Relaxed structures: P-6m2 MoC(11-20) on I-42d AgAlTe2(101)

6 cells of MoC(11-20) on 2 of AgAlTe2(101), with [1-102] along [11-1]; the film is strained by +2.6% and −1.5% in the plane and −0.4% along its normal. The learned potential PET-MAD placed the film on the substrate, for up to three pairs of terminations. DFT then relaxed up to 6 Å on each side of the interface, with the rest of the substrate held and the rest of the film rigid, and the same atoms of each slab alone.

The strained slab of P-6m2 MoC(11-20) alone (48 C and 48 Mo atoms), relaxed in r2SCAN+rVV10:
96
Lattice="-3.1689 6.7986 0 -9.5066 -6.7986 0 0 0 23.04" pbc="T T F"
Mo -7.506 -5.01 6.548
Mo -10.146 -3.876 6.548
Mo -2.752 -1.61 6.548
Mo -5.393 -0.477 6.548
Mo -8.034 0.656 6.548
Mo -3.28 4.055 6.548
C -8.257 -3.134 6.631
C -10.897 -2.001 6.631
C -3.503 0.265 6.631
C -6.144 1.398 6.631
C -8.785 2.532 6.631
C -4.031 5.931 6.631
C -9.232 -5.28 7.902
Mo -6.502 -2.809 7.902
C -4.478 -1.88 7.902
Mo -9.142 -1.676 7.902
C -7.119 -0.747 7.902
Mo -11.783 -0.543 7.902
C -9.76 0.386 7.902
Mo -1.748 0.59 7.902
Mo -4.389 1.723 7.902
C -2.366 2.652 7.902
Mo -7.03 2.856 7.902
C -5.007 3.785 7.902
Mo -7.557 -5.073 9.356
Mo -10.197 -3.94 9.356
C -8.179 -2.991 9.357
C -10.819 -1.858 9.358
Mo -2.803 -1.674 9.356
Mo -5.444 -0.541 9.356
C -3.425 0.408 9.357
Mo -8.085 0.592 9.356
C -6.066 1.542 9.357
C -8.707 2.675 9.357
Mo -3.332 3.991 9.356
C -3.953 6.074 9.358
C -9.229 -5.254 10.804
Mo -6.498 -2.799 10.794
C -4.476 -1.855 10.804
Mo -9.139 -1.666 10.794
C -7.116 -0.722 10.804
Mo -11.779 -0.533 10.794
C -9.757 0.411 10.804
Mo -1.745 0.6 10.794
Mo -4.385 1.733 10.794
C -2.363 2.677 10.804
Mo -7.026 2.866 10.794
C -5.004 3.81 10.804
C -8.168 -2.987 12.246
C -10.809 -1.854 12.246
C -3.415 0.412 12.246
C -6.055 1.545 12.246
C -8.696 2.678 12.246
C -3.943 6.078 12.246
Mo -7.555 -5.064 12.254
Mo -10.196 -3.931 12.254
Mo -2.802 -1.665 12.254
Mo -5.443 -0.532 12.254
Mo -8.084 0.601 12.254
Mo -3.33 4 12.254
C -9.225 -5.248 13.683
Mo -6.494 -2.803 13.685
C -4.472 -1.849 13.683
Mo -9.135 -1.67 13.685
C -7.113 -0.716 13.683
Mo -11.775 -0.537 13.685
C -9.753 0.417 13.683
Mo -1.741 0.597 13.685
Mo -4.381 1.73 13.685
C -2.359 2.683 13.683
Mo -7.022 2.863 13.685
C -5 3.817 13.683
Mo -7.561 -5.079 15.149
Mo -10.201 -3.946 15.149
Mo -2.807 -1.68 15.149
Mo -5.448 -0.547 15.149
Mo -8.089 0.586 15.149
Mo -3.335 3.986 15.149
C -8.172 -3.017 15.151
C -10.813 -1.883 15.151
C -3.419 0.383 15.151
C -6.06 1.516 15.151
C -8.701 2.649 15.151
C -3.947 6.048 15.151
C -9.298 -5.404 16.383
C -4.545 -2.005 16.383
C -7.186 -0.872 16.383
C -9.826 0.261 16.383
C -2.433 2.528 16.383
C -5.073 3.661 16.383
Mo -6.437 -2.743 16.491
Mo -9.078 -1.61 16.491
Mo -11.718 -0.477 16.491
Mo -1.683 0.657 16.491
Mo -4.324 1.79 16.491
Mo -6.965 2.923 16.491

The interface (16 Ag, 16 Al, 48 C, 48 Mo and 32 Te atoms), relaxed in r2SCAN+rVV10:
160
Lattice="-3.1689 6.7986 0 -9.5066 -6.7986 0 0 0 46.08" pbc="T T F"
Te -11.02 1.178 6.692
Te -4.682 1.178 6.692
Te -7.873 -1.415 7.651
Te -4.704 5.383 7.651
Al -6.754 -3.708 7.944
Al -3.585 3.091 7.944
Al -9.503 -6.289 8.569
Al -6.334 0.51 8.569
Te -7.792 2.64 9.298
Te -1.454 2.64 9.298
Ag -9.36 -1.937 9.947
Ag -3.022 -1.937 9.947
Te -11.242 -0.021 10.719
Te -4.904 -0.021 10.719
Ag -9.527 2.061 11.398
Ag -3.189 2.061 11.398
Te -7.922 -2.596 12.24
Te -4.753 4.203 12.24
Al -6.338 -0.587 12.827
Al -3.169 6.212 12.827
Te -7.794 1.482 13.528
Te -1.456 1.482 13.528
Al -9.507 -3.247 14.229
Al -6.338 3.551 14.229
Te -11.091 -1.238 14.816
Te -4.753 -1.238 14.816
Ag -9.507 0.89 15.631
Ag -3.169 0.89 15.631
Te -8.051 -3.839 16.332
Te -4.882 2.959 16.332
Ag -6.338 -1.77 17.033
Ag -3.169 5.028 17.033
Te -7.922 0.359 17.847
Te -1.584 0.359 17.847
Al -9.507 -4.431 18.435
Al -6.338 2.368 18.435
Te -10.963 -2.362 19.136
Te -4.625 -2.362 19.136
Al -9.507 -0.293 19.837
Al -3.169 -0.293 19.837
Te -7.922 -5.083 20.424
Te -4.753 1.716 20.424
Ag -6.338 -2.954 21.238
Ag -3.169 3.845 21.238
Te -8.051 -0.885 21.939
Te -1.713 -0.885 21.939
Ag -9.507 -5.615 22.64
Ag -6.338 1.184 22.64
Te -7.842 3.351 23.373
Te -1.665 3.222 23.486
Al -9.561 -1.57 23.953
Al -3.202 -1.352 24.106
Te -11.141 0.368 24.808
Te -4.745 0.586 24.975
Al -6.366 -4.373 25.14
Al -3.279 2.696 25.515
Te -7.759 -2.274 25.72
Te -4.712 4.866 26.124
Te -8.222 1.188 27.046
Ag -9.836 -1.275 27.304
Te -1.66 2.291 27.713
Ag -8.392 -5.884 27.773
Ag -6.11 -1.35 27.873
Ag -6.633 4.039 27.857
Mo -6.323 -4.517 29.362
Mo -8.935 -3.431 29.354
Mo -11.584 -2.275 29.376
Mo -4.197 0.006 29.398
C -2.25 0.816 29.352
Mo -6.764 1.132 29.372
Mo -4.688 5.67 29.355
C -7.027 -2.625 29.488
C -9.686 -1.512 29.507
C -12.306 -0.341 29.466
C -4.878 1.899 29.48
C -7.521 3.098 29.54
Mo -7.909 -1.161 30.744
Mo -10.549 -0.018 30.745
C -8.518 0.917 30.741
Mo -3.163 2.256 30.744
Mo -10.014 -5.704 30.77
C -7.992 -4.746 30.774
C -10.628 -3.638 30.755
Mo -5.278 -2.286 30.778
C -3.232 -1.343 30.791
C -5.886 -0.208 30.79
Mo -5.804 3.373 30.773
C -3.772 4.312 30.761
Mo -8.962 -3.423 32.212
C -6.946 -2.468 32.218
Mo -11.604 -2.29 32.211
C -9.582 -1.333 32.201
C -12.22 -0.204 32.215
Mo -4.207 -0.024 32.225
C -2.187 0.931 32.199
Mo -6.851 1.116 32.222
C -4.828 2.066 32.212
Mo -9.488 2.246 32.218
C -7.471 3.203 32.227
Mo -4.739 5.645 32.214
Mo -10.547 -0.017 33.65
Mo -3.152 2.252 33.649
Mo -10.018 -5.679 33.653
C -7.994 -4.735 33.665
C -10.639 -3.601 33.662
Mo -5.266 -2.279 33.661
C -3.242 -1.337 33.672
Mo -7.907 -1.148 33.654
C -5.884 -0.2 33.668
C -8.526 0.926 33.666
Mo -5.791 3.387 33.661
C -3.768 4.331 33.665
Mo -8.964 -3.412 35.116
C -6.936 -2.468 35.107
Mo -11.605 -2.279 35.116
C -9.577 -1.335 35.107
C -12.218 -0.202 35.107
Mo -4.211 -0.013 35.116
C -2.183 0.931 35.107
Mo -6.852 1.12 35.116
C -4.824 2.064 35.107
Mo -9.492 2.253 35.116
C -7.464 3.197 35.107
Mo -4.739 5.652 35.116
Mo -10.015 -5.683 36.546
C -7.993 -4.729 36.544
C -10.634 -3.596 36.544
Mo -5.262 -2.284 36.546
C -3.24 -1.33 36.544
Mo -7.903 -1.151 36.546
C -5.881 -0.197 36.544
Mo -10.544 -0.018 36.546
C -8.521 0.936 36.544
Mo -3.149 2.249 36.546
Mo -5.79 3.382 36.546
C -3.768 4.335 36.544
Mo -8.969 -3.427 38.01
C -6.941 -2.498 38.012
C -9.581 -1.364 38.012
C -12.222 -0.231 38.012
Mo -4.216 -0.028 38.01
C -2.187 0.902 38.012
Mo -6.857 1.105 38.01
C -4.828 2.035 38.012
Mo -9.498 2.239 38.01
C -7.469 3.168 38.012
Mo -2.103 4.505 38.01
Mo -4.744 5.638 38.01
C -8.066 -4.885 39.244
C -10.707 -3.752 39.244
C -3.313 -1.486 39.244
C -5.954 -0.353 39.244
C -8.595 0.78 39.244
C -3.841 4.18 39.244
Mo -9.958 -5.623 39.352
Mo -5.205 -2.224 39.352
Mo -7.846 -1.091 39.352
Mo -10.486 0.042 39.352
Mo -3.092 2.309 39.352
Mo -5.733 3.442 39.352
